Relaxed structures from a DFT study of Ru(tmm) adsorbed on Ru(10-11)

They can include metastable forms and reference structures, such as a clean host or a free molecule. Learned potentials proposed many of the starting structures, and made any amorphous part.

A slab (C4H6Ru57), relaxed in rev-vdW-DF2 with the first 28 atoms held:
67
Lattice="9.7555 0 0 -4.8777 9.4871 0 0 0 22.5" pbc="T T F"
Ru 3.493 0 6
Ru 8.371 1.355 6
Ru 3.493 2.711 6
Ru -1.385 4.066 6
Ru 3.493 5.421 6
Ru -1.385 6.777 6
Ru 3.493 8.132 6
Ru 0.866 0 6.343
Ru 5.743 1.355 6.343
Ru 0.866 2.711 6.343
Ru 5.744 4.066 6.343
Ru 0.866 5.421 6.343
Ru 5.744 6.777 6.343
Ru 0.866 8.132 6.343
Ru 7.241 0 8.058
Ru 2.363 1.355 8.058
Ru 7.241 2.711 8.058
Ru 2.363 4.066 8.058
Ru -2.515 5.421 8.058
Ru 2.363 6.777 8.058
Ru -2.515 8.132 8.058
Ru 4.614 0 8.401
Ru -0.264 1.355 8.401
Ru 4.614 2.711 8.401
Ru -0.264 4.066 8.401
Ru 4.614 5.421 8.401
Ru -0.264 6.777 8.401
Ru 4.614 8.132 8.401
Ru 6.111 1.359 10.146
Ru 6.119 4.082 10.121
Ru 1.206 5.416 10.15
Ru 6.088 6.793 10.149
Ru 1.243 8.125 10.125
Ru 1.228 0.017 10.156
Ru 1.228 2.706 10.155
Ru 8.332 0.008 10.489
Ru 3.495 1.358 10.494
Ru 8.334 2.714 10.49
Ru 3.467 4.089 10.464
Ru -1.421 5.421 10.5
Ru 3.463 6.788 10.497
Ru -1.409 8.123 10.467
Ru 0.129 1.36 12.127
Ru 0.15 4.059 12.134
Ru 5.012 5.441 12.123
Ru 0.139 6.766 12.12
Ru 5.03 8.148 12.132
Ru 4.957 2.864 12.157
Ru 0.083 9.345 12.163
Ru 2.343 5.407 12.423
Ru -2.536 6.801 12.423
Ru 2.353 2.732 12.504
Ru 7.232 4.115 12.462
Ru 2.357 8.096 12.462
Ru -2.524 9.476 12.507
Ru 7.196 1.362 12.633
Ru 4.242 1.362 13.818
C 7.619 0.16 14.445
C 7.608 2.584 14.44
H 8.696 0.151 14.637
H -1.071 2.602 14.636
H 7.1 3.538 14.704
H 2.242 8.689 14.709
C 6.895 1.369 14.81
C 5.561 1.363 15.439
H 5.357 0.451 16.022
H 5.348 2.273 16.021

A slab (C4H6Ru57), relaxed in rev-vdW-DF2 with the first 28 atoms held:
67
Lattice="9.7555 0 0 -4.8777 9.4871 0 0 0 22.5" pbc="T T F"
Ru 3.493 0 6
Ru 8.371 1.355 6
Ru 3.493 2.711 6
Ru -1.385 4.066 6
Ru 3.493 5.421 6
Ru -1.385 6.777 6
Ru 3.493 8.132 6
Ru 0.866 0 6.343
Ru 5.743 1.355 6.343
Ru 0.866 2.711 6.343
Ru 5.744 4.066 6.343
Ru 0.866 5.421 6.343
Ru 5.744 6.777 6.343
Ru 0.866 8.132 6.343
Ru 7.241 0 8.058
Ru 2.363 1.355 8.058
Ru 7.241 2.711 8.058
Ru 2.363 4.066 8.058
Ru -2.515 5.421 8.058
Ru 2.363 6.777 8.058
Ru -2.515 8.132 8.058
Ru 4.614 0 8.401
Ru -0.264 1.355 8.401
Ru 4.614 2.711 8.401
Ru -0.264 4.066 8.401
Ru 4.614 5.421 8.401
Ru -0.264 6.777 8.401
Ru 4.614 8.132 8.401
Ru 1.214 2.717 10.109
Ru 1.244 5.435 10.116
Ru 6.093 6.773 10.147
Ru 1.219 8.155 10.144
Ru -3.632 9.474 10.114
Ru 6.102 1.369 10.162
Ru 6.105 4.062 10.17
Ru 3.438 1.376 10.526
Ru -1.389 2.719 10.498
Ru 3.454 4.054 10.51
Ru -1.407 5.438 10.471
Ru 3.468 6.781 10.484
Ru -1.404 8.142 10.486
Ru 3.486 9.486 10.465
Ru 5.037 0.021 12.145
Ru 0.11 1.21 12.145
Ru 5.018 5.407 12.146
Ru 0.131 6.8 12.125
Ru 5.027 8.12 12.119
Ru 5.004 2.715 12.158
Ru 0.118 4.222 12.168
Ru 2.362 5.486 12.425
Ru -2.541 6.75 12.423
Ru 2.347 8.156 12.421
Ru 7.251 1.353 12.512
Ru 7.254 4.096 12.505
Ru -2.489 9.461 12.524
Ru 2.327 2.737 12.585
Ru -0.545 2.668 13.826
C 2.245 0.388 14.639
C 3.07 2.755 14.646
H 4.094 2.357 14.673
H 3.264 0.073 14.922
C 2.011 1.817 14.878
H 2.977 3.753 15.086
H -3.398 9.219 15.071
C 0.736 2.273 15.444
H 0.203 1.502 16.023
H 0.804 3.232 15.983

A slab (C4H6Ru57), relaxed in rev-vdW-DF2 with the first 28 atoms held:
67
Lattice="9.7555 0 0 -4.8777 9.4871 0 0 0 22.5" pbc="T T F"
Ru 3.493 0 6
Ru 8.371 1.355 6
Ru 3.493 2.711 6
Ru -1.385 4.066 6
Ru 3.493 5.421 6
Ru -1.385 6.777 6
Ru 3.493 8.132 6
Ru 0.866 0 6.343
Ru 5.743 1.355 6.343
Ru 0.866 2.711 6.343
Ru 5.744 4.066 6.343
Ru 0.866 5.421 6.343
Ru 5.744 6.777 6.343
Ru 0.866 8.132 6.343
Ru 7.241 0 8.058
Ru 2.363 1.355 8.058
Ru 7.241 2.711 8.058
Ru 2.363 4.066 8.058
Ru -2.515 5.421 8.058
Ru 2.363 6.777 8.058
Ru -2.515 8.132 8.058
Ru 4.614 0 8.401
Ru -0.264 1.355 8.401
Ru 4.614 2.711 8.401
Ru -0.264 4.066 8.401
Ru 4.614 5.421 8.401
Ru -0.264 6.777 8.401
Ru 4.614 8.132 8.401
Ru 1.234 2.723 10.117
Ru 6.089 4.069 10.147
Ru 6.104 6.782 10.124
Ru 1.232 0 10.15
Ru 6.105 1.359 10.159
Ru 1.215 5.425 10.15
Ru 1.232 8.136 10.166
Ru 8.348 0.011 10.482
Ru 3.501 1.354 10.493
Ru 8.353 2.711 10.475
Ru 3.471 4.082 10.493
Ru -1.404 5.428 10.482
Ru 3.48 6.779 10.48
Ru -1.367 8.138 10.501
Ru 5.003 2.739 12.147
Ru 0.116 4.035 12.129
Ru 5.017 5.433 12.145
Ru 5.009 0.026 12.191
Ru 0.163 1.382 12.174
Ru 0.103 6.745 12.183
Ru 4.973 8.147 12.195
Ru 2.333 2.706 12.415
Ru 7.205 4.08 12.413
Ru 2.364 5.355 12.417
Ru -2.574 6.796 12.407
Ru -2.54 9.482 12.424
Ru 7.298 1.466 12.496
Ru 2.354 8.014 12.53
Ru 8.552 0.018 13.937
H 0.095 6.82 14.148
C 1.212 7.104 14.198
C 0.262 9.411 14.341
H -0.724 8.987 14.612
C 1.362 8.479 14.677
H 5.262 0.915 14.798
H 1.743 6.318 14.759
C 2.455 8.869 15.551
H 2.991 8.05 16.053
H 7.131 0.247 16.197

A slab (C4H6Ru57), relaxed in rev-vdW-DF2 with the first 28 atoms held:
67
Lattice="9.7555 0 0 -4.8777 9.4871 0 0 0 22.5" pbc="T T F"
Ru 3.493 0 6
Ru 8.371 1.355 6
Ru 3.493 2.711 6
Ru -1.385 4.066 6
Ru 3.493 5.421 6
Ru -1.385 6.777 6
Ru 3.493 8.132 6
Ru 0.866 0 6.343
Ru 5.743 1.355 6.343
Ru 0.866 2.711 6.343
Ru 5.744 4.066 6.343
Ru 0.866 5.421 6.343
Ru 5.744 6.777 6.343
Ru 0.866 8.132 6.343
Ru 7.241 0 8.058
Ru 2.363 1.355 8.058
Ru 7.241 2.711 8.058
Ru 2.363 4.066 8.058
Ru -2.515 5.421 8.058
Ru 2.363 6.777 8.058
Ru -2.515 8.132 8.058
Ru 4.614 0 8.401
Ru -0.264 1.355 8.401
Ru 4.614 2.711 8.401
Ru -0.264 4.066 8.401
Ru 4.614 5.421 8.401
Ru -0.264 6.777 8.401
Ru 4.614 8.132 8.401
Ru 1.219 0.005 10.142
Ru 6.113 1.36 10.149
Ru 1.234 2.715 10.146
Ru 6.099 4.059 10.144
Ru 1.217 5.437 10.141
Ru 6.109 6.779 10.123
Ru 1.231 8.143 10.147
Ru 8.374 0.017 10.505
Ru 3.465 1.355 10.495
Ru -1.374 2.692 10.505
Ru 3.476 4.084 10.475
Ru -1.405 5.421 10.481
Ru 3.479 6.782 10.47
Ru -1.411 8.139 10.48
Ru 5.03 0.005 12.131
Ru 5.005 2.707 12.138
Ru 0.109 4.11 12.123
Ru 5.011 5.428 12.133
Ru 0.104 6.781 12.138
Ru 4.979 8.088 12.205
Ru 0.187 1.462 12.339
Ru 7.197 4.071 12.418
Ru 2.332 5.445 12.41
Ru -2.551 6.758 12.415
Ru 7.231 1.419 12.483
Ru 2.388 2.78 12.457
Ru 2.317 8.023 12.48
Ru -2.46 9.444 12.492
Ru 3.784 9.449 13.885
C 1.097 2.21 14.282
H 2.138 2.691 14.396
C 2.308 0.057 14.647
H 0.381 2.906 14.734
H 3.241 0.61 14.84
C 1.116 0.861 14.858
H -2.579 8.565 15.14
C -0.006 0.395 15.636
H 9.129 1.17 16.111
H 5.041 8.99 16.25
